Relaxed structures from a DFT study of the aqueous cleavage of the Si-O bond of SiF3-OSi(OH)3 (a cluster model of SiO2) by NH2O⁻; 3 further explicit waters

They can include metastable forms and fragments. Learned potentials proposed many of the starting structures.

The reactants' complex (3 F, 11 H, 1 N, 8 O and 2 Si atoms, charge -1, singlet), relaxed in B3LYP-D4 in a continuum of water:
25
pbc="F F F"
O -2.308 -0.64 0.307
Si -1.016 0.363 0.406
O -1.611 1.863 0.68
O -0.009 0.211 -0.814
O -0.213 -0.046 1.836
Si 0.501 -1.168 2.673
F 0.577 -2.574 1.936
F 1.981 -0.776 3.093
F -0.259 -1.448 4.043
O -0.617 -1.804 -2.399
N -1.742 -2.368 -1.725
O 2.355 -0.9 -0.19
O 1.303 2.345 -1.655
O 0.206 3.855 0.326
H -2.2 -1.341 -0.41
H -0.971 2.618 0.613
H -0.357 -1.014 -1.834
H -1.472 -3.32 -1.455
H -2.475 -2.471 -2.433
H 2.24 -1.852 -0.325
H 1.474 -0.504 -0.433
H 0.825 1.51 -1.363
H 2.246 2.142 -1.56
H 0.716 3.39 -0.387
H 0.823 3.93 1.071

The products' complex (3 F, 11 H, 1 N, 8 O and 2 Si atoms, charge -1, singlet), relaxed in B3LYP-D4 in a continuum of water:
25
pbc="F F F"
O -0.429 0.017 3.747
Si -0.41 -0.011 2.107
O -1.147 1.351 1.573
O 1.176 0.004 1.681
O -1.15 -1.365 1.592
Si -0.488 0.696 -2.073
F -2.164 0.725 -1.827
F 1.173 0.587 -2.382
F -0.736 1.112 -3.642
O -0.4 -0.95 -1.65
N -1.485 -1.669 -1.054
O 1.846 -1.708 -0.253
O -0.295 1.895 -0.938
O 2.096 2.255 0.325
H -1.32 -1.503 0.599
H 1.089 -1.491 -0.849
H 1.472 -0.687 1.022
H -1.385 -2.62 -1.423
H -2.352 -1.29 -1.447
H 1.719 -2.638 -0.011
H -1.284 0.093 4.196
H 0.637 2.092 -0.671
H 1.871 1.47 0.876
H -0.946 1.619 0.64
H 2.914 2.013 -0.135

An intermediate (3 F, 11 H, 1 N, 8 O and 2 Si atoms, charge -1, singlet), relaxed in B3LYP-D4 in a continuum of water:
25
pbc="F F F"
O -1.621 -1.696 -1.357
Si -0.849 -0.329 -1.803
O 0.751 -0.513 -2.04
O -1.415 0.096 -3.285
O -1.136 0.797 -0.656
Si -0.466 2.209 -0.117
F -0.9 1.842 1.502
F -1.439 3.527 -0.01
F -0.015 2.722 -1.684
O 2.248 -0.112 1.254
N 2.313 -1.005 0.141
O -0.171 -0.544 2.611
O 1.144 2.224 0.37
O -1.509 -2.448 1.213
H -1.037 -1.754 1.748
H 1.747 2.504 -0.336
H -2.388 -2.522 1.614
H -2.374 0.14 -3.407
H 2.003 -1.911 0.507
H -0.54 0.305 2.291
H 0.742 -0.525 2.25
H 3.308 -1.116 -0.078
H 1.863 0.731 0.902
H 1.338 -0.659 -1.233
H -1.598 -1.962 -0.396

An intermediate (3 F, 11 H, 1 N, 8 O and 2 Si atoms, charge -1, singlet), relaxed in B3LYP-D4 in a continuum of water:
25
pbc="F F F"
O -1.483 1.865 0.317
Si 0.173 1.887 0.318
O 0.588 3.411 0.815
O 0.834 1.564 -1.087
O 0.662 0.864 1.52
Si 0.879 -0.624 2.126
F 1.179 -0.106 3.694
F 2.385 -1.256 2.045
F -0.422 -1.461 2.654
O -2.427 -0.459 -0.96
N -1.937 -1.577 -0.218
O -0.656 0.228 -2.785
O 0.584 -1.498 0.525
O 2.2 -0.614 -1.312
H -1.908 1.071 -0.076
H -1.755 -0.296 -1.69
H 1.771 0.305 -1.241
H -2.251 -2.423 -0.707
H -2.463 -1.553 0.661
H -0.093 -0.496 -3.098
H -0.066 0.773 -2.169
H -0.397 -1.529 0.167
H 1.221 -1.246 -0.222
H 0.282 3.691 1.69
H 3.1 -0.52 -0.968

An intermediate (3 F, 11 H, 1 N, 8 O and 2 Si atoms, charge -1, singlet), relaxed in B3LYP-D4 in a continuum of water:
25
pbc="F F F"
O 1.967 -0.575 2.242
Si 0.761 0.339 1.608
O -0.435 0.287 2.729
O 1.251 1.908 1.416
O 0.29 -0.236 0.182
Si 0.123 0.243 -1.48
F 1.572 -0.617 -1.888
F -0.066 0.603 -3.135
F 1.071 1.671 -1.269
O -0.791 -1.334 -1.803
N -1.699 -1.648 -0.807
O 3.388 -1.324 0.01
O -1.378 1.073 -1.09
O -2.538 1.29 1.305
H -1.227 -1.591 0.115
H 2.723 -1.108 -0.683
H 1.309 2.139 0.466
H -2.065 -2.596 -0.962
H -2.48 -0.972 -0.796
H 3.544 -2.276 -0.08
H 2.582 -0.914 1.545
H -1.794 1.481 -1.86
H -2.128 1.251 0.394
H -1.276 0.673 2.373
H -2.703 2.231 1.469

An intermediate (3 F, 11 H, 1 N, 8 O and 2 Si atoms, charge -1, singlet), relaxed in B3LYP-D4 in a continuum of water:
25
pbc="F F F"
O 3.481 -0.443 -0.939
Si 1.851 -0.294 -0.988
O 1.11 -1.736 -1.31
O 1.444 0.741 -2.171
O 1.404 0.245 0.472
Si 0.548 -0.152 1.828
F 0.398 1.497 2.258
F 0.649 -1.827 1.507
F 1.42 -0.389 3.194
O -1.132 -0.19 1.857
N -1.901 -1.301 1.381
O -1.071 2.93 0.415
O -1.761 -1.183 -1.371
O -1.117 1.439 -1.939
H 3.948 -0.742 -1.733
H 1.022 -2.319 -0.536
H 0.491 1.052 -2.163
H -0.527 2.47 1.087
H -1.518 -2.147 1.815
H -1.134 1.953 -1.098
H -0.605 3.763 0.246
H -1.864 -1.264 -0.377
H -0.849 -1.494 -1.532
H -2.819 -1.152 1.808
H -1.467 0.542 -1.71

An intermediate (3 F, 11 H, 1 N, 8 O and 2 Si atoms, charge -1, singlet), relaxed in B3LYP-D4 in a continuum of water:
25
pbc="F F F"
O -3.159 -0.568 0.515
Si -1.619 -0.129 0.894
O -1.333 -0.572 2.451
O -1.587 1.508 0.772
O -0.548 -0.799 -0.116
Si 1.152 -1.242 0.007
F 0.794 -2.776 0.595
F 2.828 -1.551 0.04
F 1.108 -1.723 -1.612
O 1.247 -0.645 1.712
N 1.95 0.576 1.919
O -1.399 -0.314 -2.696
O 1.644 0.505 -0.563
O -0.345 1.967 -1.654
H -3.386 -1.508 0.575
H 0.929 1.067 -0.968
H -1.203 1.854 -0.065
H 2.822 0.344 2.405
H 1.387 1.129 2.572
H -1.05 -0.67 -1.843
H -0.864 -0.739 -3.382
H -0.76 1.291 -2.246
H 1.911 0.927 0.331
H -0.356 -0.682 2.55
H -0.165 2.75 -2.195
